Relaxed structures: P63/mmc MoSe2(0001) on F-43m InP(111)A

7 cells of MoSe2(0001) on 4 of InP(111)A, with [1-540] along [10-1]; the film is strained by −5.0% and −5.0% in the plane and +3.1% along its normal. The learned potential PET-MAD placed the film on the substrate, for up to three pairs of terminations. DFT then relaxed up to 6 Å on each side of the interface, with the rest of the substrate held and the rest of the film rigid, and the same atoms of each slab alone.

The interface (28 In, 28 Mo, 28 P and 56 Se atoms), relaxed in r2SCAN+rVV10:
140
Lattice="8.3241 0 0 4.162 7.2089 0 0 0 64" pbc="T T F"
In 2.091 1.187 7.599
P 10.403 6.005 8.677
P 4.055 2.339 8.894
P 8.444 2.329 8.886
P 6.247 6.134 8.898
In 6.249 3.601 9.41
In 10.407 3.769 9.82
In 8.472 7.127 9.825
In 12.339 7.119 9.821
P 6.243 3.603 12.105
P 2.084 3.61 12.35
P 4.159 7.205 12.349
P 8.328 7.207 12.351
In 2.081 1.202 13.118
In 6.243 1.202 13.118
In 4.162 4.806 13.118
In 8.324 4.806 13.118
P 2.081 1.202 15.667
P 6.243 1.202 15.667
P 4.162 4.806 15.667
P 8.324 4.806 15.667
In 4.162 2.403 16.517
In 8.324 2.403 16.517
In 6.243 6.007 16.517
In 10.405 6.007 16.517
P 4.162 2.403 19.065
P 8.324 2.403 19.065
P 6.243 6.007 19.065
P 10.405 6.007 19.065
In 0 0 19.915
In 4.162 0 19.915
In 2.081 3.604 19.915
In 6.243 3.604 19.915
P 0 0 22.464
P 4.162 0 22.464
P 2.081 3.604 22.464
P 6.243 3.604 22.464
In 2.081 1.202 23.313
In 6.243 1.202 23.313
In 4.162 4.806 23.313
In 8.324 4.806 23.313
P 2.079 1.203 25.852
P 6.256 1.223 25.851
P 4.168 4.827 25.854
P 8.343 4.82 25.877
In 4.16 2.414 26.666
In 6.241 6.02 26.748
In 8.334 2.399 26.753
In 10.432 6.046 26.753
P 8.331 2.139 29.332
P 4.161 2.42 29.259
P 5.998 6.165 29.319
P 10.703 6.207 29.325
In 6.399 3.71 29.474
In 10.262 3.739 29.472
In 8.339 7.045 29.51
Se 6.814 0.746 32.717
Se 1.466 1.767 32.725
Se 4.437 2.808 32.749
Se 7.398 3.833 32.73
Se 10.384 4.848 32.737
Se 5.015 5.891 32.728
Se 8.005 6.928 32.728
Mo 0.27 0.401 34.442
Mo 3.246 1.433 34.45
Mo 9.189 3.482 34.446
Mo 6.806 5.553 34.44
Mo 9.791 6.58 34.439
Mo 6.22 2.456 34.451
Mo 3.842 4.521 34.458
Se 6.813 0.739 36.163
Se 1.459 1.77 36.163
Se 4.435 2.8 36.17
Se 7.405 3.837 36.159
Se 10.374 4.861 36.161
Se 5.03 5.897 36.164
Se 8.004 6.919 36.155
Se 0.277 0.4 39.442
Se 3.25 1.429 39.442
Se 6.223 2.459 39.442
Se 9.196 3.489 39.442
Se 3.845 4.519 39.442
Se 6.818 5.549 39.442
Se 9.791 6.579 39.442
Mo 6.817 0.743 41.157
Mo 1.466 1.772 41.157
Mo 4.439 2.802 41.157
Mo 7.412 3.832 41.157
Mo 10.385 4.862 41.157
Mo 5.034 5.892 41.157
Mo 8.007 6.921 41.157
Se 0.278 0.4 42.871
Se 3.251 1.43 42.871
Se 6.223 2.46 42.871
Se 9.196 3.49 42.871
Se 3.845 4.52 42.871
Se 6.818 5.55 42.871
Se 9.791 6.579 42.871
Se 6.827 0.725 46.213
Se 1.476 1.754 46.213
Se 4.449 2.784 46.213
Se 7.421 3.814 46.213
Se 10.394 4.844 46.213
Se 5.043 5.874 46.213
Se 8.016 6.904 46.213
Mo 0.287 0.382 47.926
Mo 3.26 1.412 47.926
Mo 6.233 2.442 47.926
Mo 9.206 3.472 47.926
Mo 3.854 4.502 47.926
Mo 6.827 5.532 47.926
Mo 9.8 6.561 47.926
Se 6.828 0.724 49.641
Se 1.477 1.754 49.641
Se 4.45 2.784 49.641
Se 7.423 3.814 49.641
Se 10.396 4.844 49.641
Se 5.045 5.874 49.641
Se 8.017 6.903 49.641
Se 0.288 0.379 52.975
Se 3.261 1.409 52.975
Se 6.234 2.439 52.975
Se 9.207 3.468 52.975
Se 3.855 4.498 52.975
Se 6.828 5.528 52.975
Se 9.801 6.558 52.975
Mo 6.828 0.723 54.682
Mo 1.477 1.752 54.682
Mo 4.45 2.782 54.682
Mo 7.422 3.812 54.682
Mo 10.395 4.842 54.682
Mo 5.044 5.872 54.682
Mo 8.017 6.902 54.682
Se 0.29 0.38 56.399
Se 3.263 1.41 56.399
Se 6.235 2.44 56.399
Se 9.208 3.47 56.399
Se 3.857 4.499 56.399
Se 6.83 5.529 56.399
Se 9.803 6.559 56.399

The strained slab of P63/mmc MoSe2(0001) alone (28 Mo and 56 Se atoms), relaxed in r2SCAN+rVV10:
84
Lattice="8.3241 0 0 4.162 7.2089 0 0 0 38.4" pbc="T T F"
Se 6.821 0.759 7.351
Se 1.47 1.789 7.351
Se 4.443 2.819 7.351
Se 7.416 3.849 7.352
Se 10.389 4.879 7.351
Se 5.037 5.908 7.352
Se 8.01 6.938 7.351
Mo 0.282 0.417 9.066
Mo 3.255 1.447 9.066
Mo 6.228 2.477 9.066
Mo 9.201 3.507 9.066
Mo 3.849 4.537 9.066
Mo 6.823 5.567 9.066
Mo 9.795 6.596 9.066
Se 6.821 0.759 10.783
Se 1.47 1.789 10.783
Se 4.443 2.819 10.783
Se 7.416 3.849 10.783
Se 10.389 4.879 10.783
Se 5.037 5.909 10.783
Se 8.01 6.939 10.783
Se 0.274 0.416 14.101
Se 3.246 1.446 14.101
Se 6.219 2.476 14.101
Se 9.192 3.506 14.101
Se 3.841 4.535 14.101
Se 6.814 5.565 14.101
Se 9.787 6.595 14.101
Mo 6.814 0.759 15.816
Mo 1.462 1.789 15.816
Mo 4.435 2.819 15.816
Mo 7.408 3.848 15.816
Mo 10.381 4.878 15.816
Mo 5.03 5.908 15.816
Mo 8.003 6.938 15.816
Se 0.274 0.417 17.531
Se 3.247 1.446 17.531
Se 6.22 2.476 17.531
Se 9.193 3.506 17.531
Se 3.841 4.536 17.531
Se 6.814 5.566 17.531
Se 9.787 6.596 17.531
Se 6.823 0.741 20.872
Se 1.472 1.771 20.872
Se 4.445 2.801 20.872
Se 7.418 3.83 20.872
Se 10.391 4.86 20.872
Se 5.039 5.89 20.872
Se 8.012 6.92 20.872
Mo 0.283 0.399 22.586
Mo 3.256 1.429 22.586
Mo 6.229 2.458 22.586
Mo 9.202 3.488 22.586
Mo 3.851 4.518 22.586
Mo 6.823 5.548 22.586
Mo 9.796 6.578 22.586
Se 6.825 0.741 24.3
Se 1.473 1.771 24.3
Se 4.446 2.8 24.3
Se 7.419 3.83 24.3
Se 10.392 4.86 24.3
Se 5.041 5.89 24.3
Se 8.014 6.92 24.3
Se 0.284 0.395 27.634
Se 3.257 1.425 27.634
Se 6.23 2.455 27.634
Se 9.203 3.485 27.634
Se 3.852 4.515 27.634
Se 6.824 5.545 27.634
Se 9.797 6.574 27.634
Mo 6.824 0.739 29.341
Mo 1.473 1.769 29.341
Mo 4.446 2.799 29.341
Mo 7.419 3.828 29.341
Mo 10.392 4.858 29.341
Mo 5.04 5.888 29.341
Mo 8.013 6.918 29.341
Se 0.286 0.397 31.058
Se 3.259 1.426 31.058
Se 6.232 2.456 31.058
Se 9.205 3.486 31.058
Se 3.853 4.516 31.058
Se 6.826 5.546 31.058
Se 9.799 6.575 31.058

The interface (28 In, 28 Mo, 28 P and 56 Se atoms), relaxed in r2SCAN+rVV10:
140
Lattice="8.3241 0 0 4.162 7.2089 0 0 0 64" pbc="T T F"
P 4.209 2.432 7.525
P 8.28 2.431 7.521
P 6.242 5.951 7.521
In 0.385 0.223 8.622
In 3.786 0.215 8.615
In 2.081 3.165 8.621
In 6.245 3.604 8.597
P 10.407 3.626 11.132
P 8.344 7.197 11.131
P 12.468 7.197 11.132
P 6.245 3.603 11.159
In 2.082 1.201 11.997
In 6.243 1.217 11.982
In 4.178 4.798 11.982
In 8.311 4.798 11.982
P 2.081 1.202 14.538
P 6.243 1.202 14.538
P 4.162 4.806 14.538
P 8.324 4.806 14.538
In 4.162 2.403 15.387
In 8.324 2.403 15.387
In 6.243 6.007 15.387
In 10.405 6.007 15.387
P 4.162 2.403 17.936
P 8.324 2.403 17.936
P 6.243 6.007 17.936
P 10.405 6.007 17.936
In 0 0 18.786
In 4.162 0 18.786
In 2.081 3.604 18.786
In 6.243 3.604 18.786
P 0 0 21.334
P 4.162 0 21.334
P 2.081 3.604 21.334
P 6.243 3.604 21.334
In 2.081 1.202 22.184
In 6.243 1.202 22.184
In 4.162 4.806 22.184
In 8.324 4.806 22.184
P 2.081 1.202 24.733
P 6.243 1.202 24.733
P 4.162 4.806 24.733
P 8.324 4.806 24.733
In 4.161 2.395 25.51
In 6.249 6.01 25.499
In 10.399 6.011 25.512
In 8.323 2.402 25.802
P 4.138 2.414 28.035
P 6.218 5.959 28.017
P 10.431 6.024 28.038
In 8.303 7.195 28.343
P 8.332 2.403 28.577
In 2.233 3.725 29.186
In 6.07 3.659 29.186
In 4.189 7.024 29.188
P 4.169 4.803 30.662
Se 1.194 1.022 32.897
Se 6.537 2.05 32.896
Se 3.563 3.058 32.913
Se 8.918 4.117 32.899
Se 5.968 5.154 32.916
Se 11.277 6.19 32.912
Se 8.324 7.204 32.919
Mo 5.939 0.35 34.643
Mo 2.964 1.355 34.643
Mo 8.322 2.394 34.611
Mo 5.348 3.434 34.61
Mo 10.71 4.454 34.61
Mo 7.741 5.486 34.643
Mo 4.747 6.513 34.61
Se 1.173 1.02 36.34
Se 6.544 2.07 36.34
Se 3.57 3.086 36.336
Se 8.931 4.101 36.337
Se 5.941 5.144 36.335
Se 11.297 6.17 36.337
Se 8.324 7.202 36.359
Se 7.737 0.692 39.792
Se 4.764 1.722 39.792
Se 1.791 2.752 39.792
Se 7.143 3.781 39.792
Se 4.17 4.811 39.792
Se 9.521 5.841 39.792
Se 6.548 6.871 39.792
Mo 5.953 0.349 41.506
Mo 2.98 1.379 41.506
Mo 8.332 2.409 41.506
Mo 5.359 3.438 41.506
Mo 10.71 4.468 41.506
Mo 7.737 5.498 41.506
Mo 4.764 6.528 41.506
Se 7.738 0.691 43.221
Se 4.765 1.721 43.221
Se 1.792 2.751 43.221
Se 7.143 3.781 43.221
Se 4.17 4.811 43.221
Se 9.521 5.84 43.221
Se 6.548 6.87 43.221
Se 5.963 0.367 46.562
Se 2.99 1.397 46.562
Se 8.341 2.427 46.562
Se 5.368 3.457 46.562
Se 10.719 4.486 46.562
Se 7.747 5.516 46.562
Se 4.774 6.546 46.562
Mo 7.747 0.709 48.276
Mo 4.774 1.739 48.276
Mo 1.801 2.769 48.276
Mo 7.152 3.799 48.276
Mo 4.179 4.829 48.276
Mo 9.531 5.858 48.276
Mo 6.558 6.888 48.276
Se 5.964 0.367 49.991
Se 2.991 1.397 49.991
Se 8.342 2.427 49.991
Se 5.37 3.457 49.991
Se 10.721 4.487 49.991
Se 7.748 5.516 49.991
Se 4.775 6.546 49.991
Se 7.748 0.713 53.325
Se 4.775 1.742 53.325
Se 1.802 2.772 53.325
Se 7.153 3.802 53.325
Se 4.18 4.832 53.325
Se 9.531 5.862 53.325
Se 6.559 6.892 53.325
Mo 5.964 0.369 55.032
Mo 2.991 1.399 55.032
Mo 8.342 2.429 55.032
Mo 5.369 3.458 55.032
Mo 10.72 4.488 55.032
Mo 7.747 5.518 55.032
Mo 4.775 6.548 55.032
Se 7.75 0.711 56.748
Se 4.777 1.741 56.748
Se 1.804 2.771 56.748
Se 7.155 3.801 56.748
Se 4.182 4.831 56.748
Se 9.533 5.861 56.748
Se 6.56 6.89 56.748
